Relaxed structures: amorphous B70Mg22Si8 oxide

A learned potential made each cell by melting and quenching, and DFT then relaxed it at 0 K.

A cell of the glass, with its volume free (B28Mg9O57Si3), relaxed in r2SCAN+rVV10:
97
Lattice="10.1984 0 0 0 10.1984 0 0 0 10.1984" pbc="T T T"
O 2.448 2.228 0.094
B 1.924 3.509 0.088
B 7.273 4.327 0.149
O 0.884 7.988 0.122
O 4.561 6.996 0.224
B 9.929 1.371 0.267
Mg 2.801 8.333 0.288
B 2.185 0.954 0.544
O 0.827 0.574 0.735
O 6.449 0.562 0.744
O 3.132 0.049 0.845
O 6.269 3.743 0.82
O 8.295 4.964 0.834
Si 8.325 6.577 0.85
B 5.676 7.976 0.866
O 9.572 2.446 1.01
B 3.777 6.188 1.103
O 1.21 3.927 1.199
O 3.947 4.833 1.164
O 6.843 7.084 1.251
Mg 10.161 9.002 1.501
O 8.488 9.843 1.685
B 7.319 0.242 1.787
B 0.312 3.076 1.794
O 2.84 6.868 1.797
O 9.423 7.051 1.932
Si 5.134 4.018 1.954
O 5.244 8.591 2.033
Mg 4.692 0.535 2.129
O 4.706 2.665 2.658
O 6.705 0.672 2.975
O 0.353 2.774 3.107
O 5.588 5.184 3.073
B 9.643 7.102 3.324
Mg 6.244 7.29 3.275
O 0.554 8.203 3.446
Mg 2.058 6.658 3.54
O 0.17 5.951 3.841
O 3.689 0.604 3.884
O 8.419 7.441 4.004
B 2.491 1.019 4.215
B 1.092 3.044 4.239
B 6.568 0.222 4.264
O 1.368 0.249 4.393
O 8.5 4.666 4.375
O 2.254 2.387 4.504
B 9.84 4.845 4.456
B 5.516 4.93 4.518
B 8.143 8.701 4.474
O 6.809 9.014 4.469
O 9.07 9.661 4.718
Mg 4.643 2.408 4.758
Si 0.436 9.241 4.756
O 6.367 3.784 4.906
B 7.72 3.683 4.951
O 0.576 4.013 5.05
O 4.208 4.567 5.064
O 6.034 6.218 5.073
O 6.131 1.009 5.201
O 2.797 6.537 5.276
O 8.316 2.625 5.56
B 3.488 5.476 5.926
O 0.775 8.463 6.132
B 5.712 6.462 6.374
O 4.208 1.92 6.717
B 8.921 2.394 6.755
O 8.698 7.902 6.784
O 9.479 1.161 6.931
O 4.516 6.177 6.914
Mg 5.665 0.631 6.997
O 2.539 4.973 6.994
B 7.981 6.839 7.144
Mg 2.096 7.057 7.074
O 4.607 9.229 7.149
O 8.465 5.558 7.222
B 3.043 1.665 7.325
O 6.596 7.028 7.273
B 10.004 8.279 7.264
O 2.106 2.65 7.56
O 8.921 3.326 7.75
O 2.675 0.388 7.791
B 3.418 9.418 7.753
B 2.277 3.966 7.875
B 8.21 4.458 7.999
B 9.587 0.485 8.118
O 0.427 7.193 8.079
O 9.916 9.39 8.153
Mg 4.989 7.664 8.424
O 2.988 8.281 8.462
O 6.691 0.436 8.558
O 7.257 4.447 8.979
O 2.051 4.34 9.205
O 9.358 1.158 9.29
B 0.064 7.479 9.399
O 8.906 7.189 9.669
B 6.426 10.078 9.706
O 5.971 8.734 9.834

A cell of the glass, with its volume free (B28Mg9O57Si3), relaxed in r2SCAN+rVV10:
97
Lattice="10.4332 0 0 0 10.4332 0 0 0 10.4332" pbc="T T T"
O 1.021 9.799 0.025
O 3.239 10.424 0.134
O 9.14 0.094 0.309
Mg 3.764 2.081 0.403
O 1.786 2.282 0.76
B 3.624 4.818 0.818
B 2.037 10.34 0.783
O 8.678 5.366 1.062
B 8.966 1.013 1.329
O 3.802 6.1 1.309
O 5.554 7.873 1.445
O 6.549 9.965 1.351
B 6.504 0.921 1.462
O 7.717 1.559 1.502
O 4.07 3.758 1.498
O 5.347 1.571 1.576
B 1.287 3.07 1.618
O 2.046 0.056 2.134
O 9.968 1.389 2.149
B 9.227 5.809 2.14
B 6.168 8.943 2.107
O 10.218 6.811 2.203
Si 4.924 6.615 2.335
O 0.904 3.967 2.422
O 6.149 5.647 2.7
B 2.192 9.396 2.906
Mg 5.046 2.941 2.953
O 1.152 8.524 3.012
B 0.56 7.3 3.177
O 8.8 5.363 3.449
O 6.345 8.738 3.443
O 3.416 9.188 3.489
B 9.834 1.476 3.572
O 4.189 6.974 3.753
O 6.832 3.576 3.875
Si 7.207 5.219 3.876
O 9.008 2.67 4.004
O 9.232 0.262 4.078
O 0.708 1.815 4.173
Mg 0.073 4.049 4.198
B 3.56 8.054 4.254
O 3.96 2.48 4.443
O 0.806 6.627 4.372
O 6.051 0.404 4.479
B 7.745 2.701 4.471
B 6.054 9.465 4.578
B 9.853 9.958 4.999
B 1.195 1.109 5.211
O 6.993 5.86 5.285
O 9.283 8.764 5.396
O 2.903 8.049 5.47
B 6.269 1.146 5.609
O 7.313 2.023 5.573
B 3.343 2.419 5.583
O 0.606 10.355 5.603
Si 1.617 7.088 5.723
O 5.777 8.823 5.729
O 2.26 1.555 5.961
O 0.606 4.034 6.074
O 2.179 5.79 6.408
Mg 6.869 7.331 6.434
B 9.655 8.082 6.523
O 3.592 3.203 6.715
O 5.566 0.978 6.771
O 0.58 7.824 6.775
B 1.395 4.747 6.857
B 4.644 3.801 7.372
O 8.69 7.649 7.362
Mg 4.602 9.008 7.366
O 4.555 5.119 7.583
O 5.45 7.241 7.845
B 5.953 1.781 7.882
Mg 1.886 2.412 7.91
O 5.692 3.109 7.898
O 1.612 4.434 8.214
O 2.912 9.572 8.291
O 10.419 2.163 8.402
B 5.313 5.96 8.362
O 7.845 9.646 8.399
B 9.598 3.114 8.578
O 8.791 4.06 8.77
Mg 1.392 8.339 8.77
B 8.494 8.4 8.766
B 6.698 10.219 8.82
O 6.643 1.197 8.872
O 3.362 1.49 8.853
B 3.214 0.169 9.137
O 5.549 9.55 9.076
B 2.219 5.333 9.166
O 2.047 6.63 9.178
O 9.888 8.81 9.208
O 5.889 5.692 9.555
O 7.873 7.52 9.617
Mg 7.912 5.51 9.793
Mg 5.973 7.764 9.838
O 2.972 4.577 10.062
B 10.092 9.757 10.191

A cell of the glass, with its volume free (B28Mg8O58Si4), relaxed in r2SCAN+rVV10:
98
Lattice="10.4032 0 0 0 10.4032 0 0 0 10.4032" pbc="T T T"
O 0.028 0.978 0.085
O 7.442 8.144 0.056
B 1.008 8.386 0.17
B 9.002 0.793 0.374
O 2.096 2.076 0.425
B 0.756 2.059 0.531
Si 6.892 4.693 0.522
Si 8.76 8.416 0.936
B 4.45 0.024 1.02
O 0.068 3.165 1.033
O 5.378 9.436 1.015
B 9.093 3.147 1.099
O 8.467 4.398 1.074
O 0.782 6.087 1.078
O 8.444 1.945 1.162
O 8.723 10.053 1.289
O 1.407 8.382 1.512
O 5.817 5.342 1.556
B 1.248 7.063 1.91
O 4.41 1.004 1.958
O 8.887 7.384 2.121
Mg 9.704 5.64 2.312
Mg 8.033 0.658 2.845
B 5.815 4.942 2.858
B 4.917 1.259 3.207
O 6.902 4.158 3.212
O 1.385 6.681 3.23
O 1.056 0.381 3.587
O 6.167 0.767 3.571
O 9.148 4.549 3.836
O 4.898 5.354 3.762
O 9.379 1.62 3.864
B 0.286 1.449 3.976
O 4.154 2.023 3.997
B 0.942 9.491 4.027
B 7.828 4.723 4.074
B 2.036 7.368 4.24
O 2.074 8.744 4.241
O 10.141 8.929 4.344
O 7.598 9.54 4.33
O 0.966 2.528 4.629
B 6.586 0.077 4.841
B 5.031 4.957 5.078
O 7.317 5.379 5.157
O 2.638 6.609 5.164
Si 8.793 8.849 5.23
B 4.289 2.596 5.311
Mg 9.713 3.386 5.345
O 5.331 3.645 5.403
B 2.034 2.236 5.483
O 5.524 9.878 5.592
O 7.313 1.127 5.664
O 2.999 3.152 5.688
O 8.552 7.376 5.758
O 1.966 1.018 6.074
O 4.668 5.803 6.089
B 8.559 0.876 6.23
B 8.056 6.101 6.177
B 3.507 6.616 6.214
B 4.669 0.236 6.308
O 4.758 1.609 6.307
O 9.355 5.128 6.44
O 8.992 9.975 6.434
O 9.265 1.921 6.698
Mg 6.49 2.684 6.672
O 3.665 10.066 7.088
B 2.386 0.275 7.152
O 7.271 6.162 7.397
O 3.426 7.178 7.393
B 9.919 5.249 7.656
O 0.887 5.241 7.93
Mg 5.251 6.271 8.082
O 7.495 3.898 8.215
O 1.606 10.392 8.177
Mg 10.386 1.171 8.272
O 0.89 2.885 8.265
B 1.557 4.007 8.251
O 5.155 3.875 8.402
O 6.504 1.838 8.463
B 7.706 5.33 8.499
O 2.878 4.266 8.556
Mg 3.262 8.679 8.619
B 3.909 3.389 8.717
O 9.183 5.579 8.761
B 7.084 0.74 9.034
B 6.433 3.214 8.96
O 6.314 10.042 9.063
O 3.787 2.104 9.172
O 5.003 7.835 9.294
O 8.413 0.748 9.443
Mg 0.493 6.402 9.57
O 1.788 7.933 9.597
O 6.932 5.699 9.664
B 3.07 1.437 10.112
Si 6.029 8.772 10.054
O 10.036 8.341 10.272
O 3.523 0.135 10.386
O 6.4 3.266 10.379

A cell of the glass, with its volume free (B28Mg9O57Si3), relaxed in r2SCAN+rVV10:
97
Lattice="10.5312 0 0 0 10.5312 0 0 0 10.5312" pbc="T T T"
O 7.998 6.717 0.035
O 8.597 0.739 0.227
B 7.217 0.973 0.236
O 0.816 9.859 0.26
O 8.711 3.361 0.383
O 2.816 6.742 0.37
O 6.634 4.476 0.522
O 2.659 0.82 0.602
Si 9.522 2.018 0.668
Mg 1.377 8.052 0.786
O 6.152 7.803 0.878
B 1.518 0.164 1.027
B 3.125 1.966 1.133
O 4.481 2.167 1.12
B 7.753 4.014 1.171
B 1.876 4.093 1.204
B 7.304 7.213 1.156
O 6.763 1.54 1.422
Mg 4.312 7.563 1.355
O 2.284 2.901 1.697
B 5.57 2.104 1.863
O 2.927 8.845 1.855
O 0.989 4.84 1.983
O 9.741 1.822 2.264
O 1.141 0.411 2.361
O 7.92 7.074 2.39
O 7.926 4.059 2.493
B 0.2 1.129 2.985
O 1.037 8.17 3.031
B 2.415 8.699 3.085
O 5.744 2.566 3.165
B 1.125 5.437 3.199
O 4.407 6.661 3.166
Mg 7.856 2.094 3.378
B 7.887 7.961 3.436
O 4.154 4.295 3.477
B 3.669 5.59 3.48
B 5.352 3.762 3.764
O 2.305 5.696 3.796
O 10.475 5.946 3.831
O 6.734 8.56 3.88
O 7.484 0.332 4.02
Mg 8.644 4.824 4.128
O 9.062 8.19 4.086
Si 0.033 7.601 4.188
O 3.051 8.879 4.246
O 0.163 1.255 4.324
B 6.754 9.891 4.452
O 6.279 4.267 4.64
O 9.043 2.993 4.673
Mg 4.711 7.886 4.847
B 10.218 2.405 4.956
B 6.267 5.452 5.389
O 5.737 9.894 5.428
O 7.598 5.914 5.537
O 0.602 7.991 5.639
O 0.573 2.964 5.817
O 5.168 6.063 5.805
Mg 2.265 9.079 5.971
B 7.973 6.787 6.695
O 3.763 8.075 6.746
O 9.332 6.911 6.783
B 5.736 10.313 6.751
O 1.428 10.487 6.847
B 10.452 7.781 7.017
O 1.284 5.027 7.078
Si 0.546 3.619 7.269
O 6.892 0.074 7.4
O 4.551 10.212 7.433
O 7.001 7.213 7.468
B 0.37 10.24 7.549
O 10.118 9.077 7.631
O 9.559 3.788 7.842
Mg 4.695 6.472 7.751
O 1.015 7.26 7.845
B 4.317 8.866 7.752
B 1.641 6.082 7.853
O 1.285 2.588 8.282
O 10.418 0.616 8.56
B 8.917 4.604 8.742
O 2.793 5.904 8.651
O 7.566 4.535 8.81
B 7.059 10.362 8.758
O 4.768 8.269 8.852
B 0.544 1.734 9.022
O 7.742 9.319 9.246
O 5.559 5.688 9.324
Mg 6.568 7.691 9.343
O 9.705 5.518 9.437
O 6.487 0.746 9.674
B 6.564 4.909 9.708
Mg 9.685 9.463 9.693
B 2.664 5.731 10.043
B 9.354 6.604 10.201
O 0.336 2.069 10.35
O 2.283 4.481 10.492
O 10.177 7.598 10.522

A cell of the glass, with its volume free (B28Mg9O57Si3), relaxed in r2SCAN+rVV10:
97
Lattice="10.6474 0 0 0 10.6474 0 0 0 10.6474" pbc="T T T"
B 6.516 6.558 0.242
O 9.824 2.577 0.358
O 9.008 10.392 0.398
B 5.486 3.067 0.487
Si 6.443 9.307 0.483
O 4.845 9.513 0.546
O 4.116 3.323 0.656
O 7.451 5.831 0.956
O 0.596 10.246 1.139
O 2.564 5.989 1.236
B 9.97 0.027 1.326
O 6.255 3.834 1.321
B 7.459 4.518 1.294
Mg 4.24 5.229 1.366
B 9.642 3.17 1.568
O 8.57 3.959 1.813
O 6.912 9.496 2.015
B 1.794 6.543 2.156
O 9.633 0.695 2.455
O 10.488 2.864 2.629
O 5.794 0.827 2.737
O 0.676 5.874 2.668
O 2.084 7.79 2.731
B 6.217 10.218 2.953
B 10.531 1.518 3.125
O 5.034 5.179 3.374
B 10.337 6.319 3.524
O 4.952 2.855 3.697
B 5.624 3.983 3.836
O 10.202 7.673 3.759
B 2.815 7.971 3.857
B 5.458 1.54 3.982
O 3.96 7.181 4.041
O 9.553 5.374 4.11
O 0.561 1.279 4.222
B 4.992 6.348 4.228
O 5.973 9.602 4.192
O 6.922 4.017 4.418
Mg 10.453 3.653 4.51
B 9.332 8.354 4.607
O 6.799 1.631 4.723
O 4.551 0.78 4.813
B 7.54 2.77 4.767
O 2.472 8.869 4.802
O 9.607 9.68 4.798
Mg 7.882 5.809 4.945
Mg 0.922 10.099 4.906
O 8.82 2.637 5.146
O 6.003 6.522 5.084
B 5.017 10.21 5.094
O 8.305 7.697 5.215
Mg 8.582 0.584 5.517
Mg 6.535 8.331 5.742
O 0.835 4.056 6.038
O 4.843 9.461 6.215
Mg 3.024 8.831 6.76
O 7.56 9.997 6.778
O 1.375 9.945 6.887
B 0.159 4.219 7.131
O 9.574 4.924 7.244
B 8.665 9.55 7.439
O 9.751 10.398 7.398
O 3.276 6.969 7.547
O 6.407 7.858 7.769
B 0.437 10.141 7.814
Mg 5.849 10.004 7.927
O 5.557 1.207 8.056
O 8.729 8.341 8.13
B 2.278 6.339 8.204
B 7.642 7.477 8.178
O 0.533 3.69 8.399
O 1.131 7.049 8.524
O 7.767 6.165 8.585
O 2.472 5.064 8.702
Mg 4.848 7.11 8.726
Si 9.045 5.176 8.766
O 4.317 9.068 8.922
B 5.109 1.799 9.108
B 1.642 4.032 9.091
O 0.638 10.157 9.161
O 8.477 1.453 9.419
O 3.733 2 9.361
O 8.495 3.81 9.438
B 0.294 6.952 9.625
O 10.09 5.897 9.769
B 8.966 2.624 9.92
O 7.013 10.289 9.924
B 8.21 0.321 10.126
O 5.957 2.316 10.145
O 1.993 3.326 10.218
B 3.912 9.295 10.197
B 3.25 2.845 10.294
O 5.294 6.126 10.489
Si 1.062 9.372 10.496
O 0.311 7.929 10.567
O 6.899 7.852 10.619
O 2.635 9.211 10.613

A cell of the glass, with its volume free (B28Mg9O57Si3), relaxed in r2SCAN+rVV10:
97
Lattice="10.6056 0 0 0 10.6056 0 0 0 10.6056" pbc="T T T"
O 10.188 0.3 0.001
O 4.086 10.485 0.058
O 3.527 7.287 0.202
O 8.052 9.871 0.209
B 6.073 3.413 0.284
B 8.305 8.527 0.282
Mg 6.027 6.57 0.595
O 4.857 2.753 0.767
O 7.361 2.804 0.904
O 3.056 4.377 1.046
B 3.573 3.107 1.133
O 6.365 4.724 1.127
O 7.511 7.749 1.055
Si 10.128 3.988 1.209
O 1.962 8.742 1.185
Mg 1.011 1.358 1.253
O 0.765 5.076 1.261
B 2.813 7.663 1.265
B 7.565 4.088 1.403
Mg 4.599 0.865 1.633
O 2.829 2.095 1.72
O 8.732 4.647 1.798
B 1.93 4.648 1.868
O 10.517 2.673 1.99
B 1.031 9.039 2.111
O 5.351 7.069 2.39
O 5.94 10.283 2.444
O 2.975 7.073 2.513
O 0.18 8.106 2.554
O 1.001 10.391 2.586
Mg 6.699 8.444 2.749
B 4.226 6.773 3.028
B 6.908 0.252 3.16
O 2.024 4.401 3.187
O 8.057 10.034 3.35
O 4.509 1.763 3.609
B 10.224 7.643 3.705
B 1.533 0.003 3.842
O 6.874 1.434 3.843
Mg 2.813 2.713 3.794
O 10.27 6.294 3.937
B 5.691 2.095 4.151
O 4.337 6.222 4.322
O 2.259 9.615 4.37
O 1.406 1.267 4.454
O 7.967 5.746 4.493
B 9.239 5.609 4.649
O 9.652 8.437 4.634
Mg 1.257 5.17 4.795
O 6.565 8.17 4.806
Si 8.861 9.844 4.758
O 9.93 0.4 4.94
O 5.741 3.162 5.03
B 0.183 1.395 5.184
Mg 6.257 6.224 5.21
O 9.95 4.737 5.527
B 3.564 6.58 5.468
O 2.472 3.627 5.607
O 2.273 6.596 5.575
B 2.614 9.382 5.694
O 7.941 3.003 5.929
B 6.719 3.655 5.872
B 6.81 8.905 5.931
O 3.914 9.179 5.96
O 7.863 9.783 6.02
O 10.557 2.381 6.061
Si 9.392 3.473 6.435
O 4.502 6.954 6.49
O 6.403 4.766 6.588
B 4.762 8.31 6.579
O 1.635 9.505 6.615
B 3.157 3.593 6.68
O 5.971 8.762 7.024
O 3.87 3.566 7.694
O 9.283 3.817 7.994
B 1.732 9.738 7.962
Mg 5.386 4.682 8.274
O 2.919 9.775 8.637
O 0.528 10.041 8.552
O 0.801 4.798 8.664
O 2.816 6.006 8.891
B 10.028 4.602 9.04
B 1.447 5.943 9.013
O 8.396 0.997 9.188
O 9.316 5.845 9.325
Mg 8.123 2.817 9.465
O 6.287 3.551 9.526
O 5.098 6.226 9.474
O 0.764 7.053 9.462
B 3.797 6.511 9.693
B 9.992 6.973 9.665
B 0.602 0.052 9.75
B 3.06 10.439 9.883
B 8.792 0.2 10.13
O 1.82 0.508 10.238
O 9.846 3.692 10.216
O 9.403 8.084 10.176
